Relaxed surfaces of TiCd2 (P-3m1)

Miller indices refer to the conventional cell with roughly a = 2.9 Å, c = 7.5 Å. A slab's termination, or an adsorbate's site, needn't be the most stable one. Unless it was free, the lattice is the bulk crystal's, which may come from another functional.

A (0001) slab (4 Cd and 2 Ti atoms), relaxed in PBEsol:
6
Lattice="2.9577 0 0 -1.4789 2.5615 0 0 0 27.0629" pbc="T T F"
Cd 1.479 0.854 7.341
Ti 0 0 9.803
Cd 0 1.708 12.24
Cd 1.479 0.854 14.823
Ti 0 0 17.26
Cd 0 1.708 19.722

A (01-11) slab (12 Cd and 6 Ti atoms), relaxed in PBEsol with the first 6 atoms held:
18
Lattice="2.9577 0 0 -1.4789 7.906 0 0 0 26.8499" pbc="T T F"
Ti 0 1.66 12.213
Cd 1.479 4.246 12.23
Cd 0 6.979 12.197
Ti 1.479 2.49 14.637
Cd 1.479 7.809 14.62
Cd 0 5.076 14.653
Cd 0 5.595 7.046
Cd 1.479 2.863 7.121
Ti 0 0.339 7.692
Cd 0 3.448 9.725
Cd 1.479 6.127 9.707
Ti 1.479 0.88 9.841
Ti 0 3.27 17.009
Cd 1.479 0.701 17.125
Cd 1.479 5.929 17.143
Ti 1.479 3.81 19.158
Cd 0 1.286 19.729
Cd 0 6.461 19.804

A (10-10) slab (12 Cd and 6 Ti atoms), relaxed in PBEsol with the first 8 atoms held:
18
Lattice="2.9577 0 0 0 7.4796 0 0 0 29.215" pbc="T T F"
Cd 1.479 2.442 11.619
Cd 0 5.038 12.473
Ti 1.479 0 13.327
Cd 0 2.442 14.181
Cd 1.479 5.038 15.034
Ti 0 0 15.888
Cd 1.479 2.442 16.742
Cd 0 5.038 17.596
Cd 0 5.407 7.299
Ti 1.479 0.137 8.565
Cd 0 2.624 8.813
Cd 1.479 5.023 9.921
Ti 0 0.021 10.783
Ti 1.479 7.459 18.432
Cd 0 2.456 19.294
Cd 1.479 4.855 20.402
Ti 0 7.343 20.65
Cd 1.479 2.073 21.916

A (10-17) slab (22 Cd and 11 Ti atoms), relaxed in PBEsol with the first 13 atoms held:
33
Lattice="2.9577 0 0 1.4789 19.4278 0 0 0 27.7536" pbc="T T F"
Ti 2.958 15.215 11.904
Cd 2.958 7.971 12.281
Cd 2.958 0.668 12.514
Ti 1.479 12.851 12.891
Cd 1.479 5.607 13.267
Cd 2.958 17.731 13.501
Ti 2.958 10.487 13.877
Cd 2.958 3.243 14.253
Cd 1.479 15.367 14.487
Ti 1.479 8.123 14.863
Cd 1.479 0.879 15.239
Cd 2.958 13.003 15.473
Ti 2.958 5.759 15.849
Cd 2.958 0.206 7.528
Cd 2.958 17.255 8.338
Ti 2.958 2.593 9.178
Cd 1.479 14.931 9.315
Ti 1.479 0.546 9.999
Cd 2.958 12.62 10.291
Cd 2.958 5.491 10.408
Ti 1.479 17.458 10.934
Cd 1.479 10.298 11.268
Cd 1.479 3.108 11.618
Cd 1.479 17.867 16.135
Cd 1.479 10.677 16.485
Ti 1.479 3.516 16.82
Cd 2.958 15.483 17.346
Cd 2.958 8.355 17.462
Ti 2.958 1.001 17.755
Cd 1.479 6.044 18.439
Ti 2.958 18.381 18.576
Cd 2.958 3.719 19.416
Cd 1.479 1.341 20.225

A (10-17) slab (22 Cd and 11 Ti atoms), relaxed in PBEsol with the first 19 atoms held:
33
Lattice="2.9577 0 0 1.4789 19.4278 0 0 0 29.7259" pbc="T T F"
Ti 2.958 15.215 11.904
Cd 2.958 7.971 12.281
Cd 2.958 0.668 12.514
Ti 1.479 12.851 12.891
Cd 1.479 5.607 13.267
Cd 2.958 17.731 13.501
Ti 2.958 10.487 13.877
Cd 2.958 3.243 14.253
Cd 1.479 15.367 14.487
Ti 1.479 8.123 14.863
Cd 1.479 0.879 15.239
Cd 2.958 13.003 15.473
Ti 2.958 5.759 15.849
Cd 1.479 17.943 16.225
Cd 1.479 10.639 16.459
Ti 1.479 3.395 16.835
Cd 2.958 15.579 17.211
Cd 2.958 8.275 17.445
Ti 2.958 1.031 17.821
Cd 2.958 0.182 7.61
Cd 2.958 17.066 8.43
Cd 1.479 14.76 9.347
Ti 1.479 0.041 10.072
Cd 2.958 12.501 10.321
Ti 1.479 17.46 10.992
Cd 1.479 10.229 11.271
Cd 1.479 6.017 18.455
Ti 2.958 18.214 18.734
Cd 2.958 3.745 19.405
Ti 1.479 16.206 19.654
Cd 1.479 1.486 20.379
Cd 1.479 18.609 21.296
Cd 2.958 16.065 22.116

A (10-11) slab (12 Cd and 6 Ti atoms), relaxed in PBEsol with the first 8 atoms held:
18
Lattice="2.9577 0 0 1.4789 7.906 0 0 0 30.0142" pbc="T T F"
Cd 2.958 2.553 12.197
Cd 1.479 7.45 12.971
Ti 1.479 4.586 13.795
Cd 1.479 1.723 14.62
Cd 2.958 6.62 15.394
Ti 2.958 3.757 16.219
Cd 2.958 0.893 17.043
Cd 1.479 5.79 17.818
Cd 2.958 4.797 7.321
Ti 1.479 6.173 9.34
Cd 1.479 3.349 9.709
Cd 1.479 0.527 10.367
Ti 2.958 5.413 11.415
Ti 1.479 2.93 18.599
Cd 2.958 7.816 19.647
Cd 2.958 4.994 20.305
Ti 2.958 2.17 20.674
Cd 1.479 3.546 22.693

A (12-33) slab (24 Cd and 12 Ti atoms), relaxed in PBEsol with the first 14 atoms held:
36
Lattice="7.8254 0 0 -0.559 8.0237 0 0 0 25.7934" pbc="T T F"
Cd 6.149 3.795 10.96
Cd 5.031 6.682 11.224
Ti 4.472 1.402 11.543
Cd 3.354 4.145 11.862
Cd 2.236 7.033 12.126
Ti 1.677 1.752 12.445
Cd 0.559 4.496 12.765
Cd 7.266 7.383 13.028
Ti 6.708 2.103 13.348
Cd 5.59 4.846 13.667
Cd 4.472 7.733 13.931
Ti 3.913 2.453 14.25
Cd 2.795 5.197 14.57
Cd 2.236 0.06 14.833
Cd 2.927 0.704 7.332
Cd 6.499 3.024 8.11
Ti -0.016 0.451 8.338
Cd 5.544 5.848 8.308
Cd 3.792 3.272 8.975
Ti 5.282 0.616 9.131
Cd 2.765 6.111 9.158
Cd 1.073 3.523 9.773
Ti 2.201 0.851 9.971
Cd 0.015 6.283 10.135
Ti 7.401 1.13 10.752
Ti 0.983 2.725 15.041
Cd -0.015 5.596 15.658
Ti 6.183 3.004 15.822
Cd 7.312 0.332 16.021
Cd 5.061 5.767 16.635
Ti 3.103 3.239 16.662
Cd 4.592 0.583 16.819
Ti 0.574 3.404 17.455
Cd 2.281 6.03 17.485
Cd 1.885 0.831 17.684
Cd 5.457 3.151 18.462

A (10-15) slab (20 Cd and 10 Ti atoms), relaxed in PBEsol with the first 12 atoms held:
30
Lattice="2.9577 0 0 1.4789 14.8315 0 0 0 28.8204" pbc="T T F"
Cd 2.958 2.054 12.428
Cd 1.479 7.05 12.517
Ti 2.958 11.968 12.473
Cd 2.958 14.674 13.72
Cd 2.958 4.838 13.809
Ti 1.479 9.756 13.764
Cd 1.479 12.462 15.012
Cd 1.479 2.626 15.101
Ti 2.958 7.544 15.056
Ti 1.479 5.332 16.348
Cd 2.958 10.25 16.303
Cd 2.958 0.414 16.392
Cd 2.958 0.973 7.528
Cd 2.958 13.568 8.663
Ti 2.958 3.538 8.868
Cd 2.958 6.536 9.638
Ti 1.479 1.61 9.945
Cd 1.479 11.406 9.924
Cd 2.958 9.196 11.1
Cd 1.479 4.361 11.218
Ti 1.479 14.107 11.215
Ti 2.958 3.193 17.606
Cd 2.958 12.939 17.603
Cd 1.479 8.104 17.72
Ti 1.479 0.859 18.875
Cd 2.958 5.893 18.896
Cd 1.479 10.764 19.183
Ti 1.479 13.761 19.952
Cd 1.479 3.732 20.157
Cd 2.958 1.496 21.293

A (10-16) slab (20 Cd and 10 Ti atoms), relaxed in PBEsol with the first 18 atoms held:
30
Lattice="2.9577 0 0 0 17.0923 0 0 0 29.9263" pbc="T T F"
Cd 0 8.549 11.834
Ti 1.479 13.456 12.161
Cd 0 1.271 12.488
Cd 1.479 6.245 12.955
Ti 0 11.153 13.282
Cd 1.479 16.06 13.609
Cd 0 3.942 14.075
Ti 1.479 8.849 14.403
Cd 0 13.756 14.73
Cd 1.479 1.639 15.196
Ti 0 6.546 15.524
Cd 1.479 11.453 15.851
Cd 0 16.428 16.317
Ti 1.479 4.243 16.645
Cd 0 9.15 16.972
Cd 1.479 14.125 17.438
Ti 0 1.94 17.765
Cd 1.479 6.847 18.093
Cd 0 0.576 7.617
Cd 1.479 15.165 8.553
Cd 0 12.923 9.609
Ti 1.479 0.537 10.085
Cd 1.479 10.723 10.696
Ti 0 15.669 11.106
Ti 1.479 16.819 18.821
Cd 0 4.672 19.23
Ti 0 14.858 19.841
Cd 1.479 2.473 20.318
Cd 0 0.23 21.373
Cd 1.479 14.82 22.31

A (10-16) slab (20 Cd and 10 Ti atoms), relaxed in PBEsol with the first 14 atoms held:
30
Lattice="2.9577 0 0 0 17.0923 0 0 0 27.6845" pbc="T T F"
Cd 1.479 3.574 11.367
Cd 0 8.549 11.834
Ti 1.479 13.456 12.161
Cd 0 1.271 12.488
Cd 1.479 6.245 12.955
Ti 0 11.153 13.282
Cd 1.479 16.06 13.609
Cd 0 3.942 14.075
Ti 1.479 8.849 14.403
Cd 0 13.756 14.73
Cd 1.479 1.639 15.196
Ti 0 6.546 15.524
Cd 1.479 11.453 15.851
Cd 0 16.428 16.317
Cd 0 0.471 7.501
Cd 1.479 15.261 8.482
Ti 0 2.946 8.975
Cd 0 13.013 9.575
Ti 1.479 0.965 9.957
Cd 0 5.921 10.126
Cd 1.479 10.792 10.687
Ti 0 15.63 11.064
Ti 1.479 4.372 16.621
Cd 0 9.21 16.997
Cd 1.479 14.08 17.559
Ti 0 1.945 17.728
Cd 1.479 6.988 18.109
Ti 1.479 17.056 18.71
Cd 0 4.741 19.202
Cd 1.479 2.438 20.183

A (20-27) slab (26 Cd and 13 Ti atoms), relaxed in PBEsol:
39
Lattice="2.9577 0 0 1.4789 23.3511 0 0 0 26.1074" pbc="T T F"
Cd 2.958 1.922 7.474
Cd 1.479 12.622 8.243
Ti 2.958 4.618 8.513
Cd 2.958 7.633 8.721
Cd 2.958 23.174 8.852
Ti 1.479 15.315 9.353
Cd 2.958 10.492 9.618
Cd 1.479 18.383 9.575
Ti 1.479 2.838 9.814
Cd 1.479 21.215 10.444
Ti 2.958 13.48 10.576
Cd 1.479 5.794 10.721
Ti 2.958 0.7 11.298
Cd 1.479 8.687 11.47
Cd 2.958 16.542 11.508
Cd 2.958 3.651 12.174
Ti 1.479 11.433 12.202
Cd 2.958 19.484 12.346
Cd 1.479 14.379 12.923
Ti 2.958 22.242 13.054
Cd 2.958 6.754 13.185
Cd 1.479 1.649 13.761
Ti 2.958 9.701 13.905
Cd 1.479 17.483 13.933
Cd 1.479 4.591 14.6
Cd 2.958 12.446 14.638
Ti 1.479 20.433 14.809
Cd 2.958 15.339 15.387
Ti 1.479 7.653 15.531
Cd 1.479 23.269 15.664
Ti 2.958 18.295 16.294
Cd 2.958 2.75 16.532
Cd 1.479 10.641 16.489
Ti 2.958 5.818 16.755
Cd 2.958 21.31 17.255
Cd 1.479 13.5 17.387
Ti 1.479 16.516 17.595
Cd 2.958 8.511 17.864
Cd 1.479 19.212 18.633
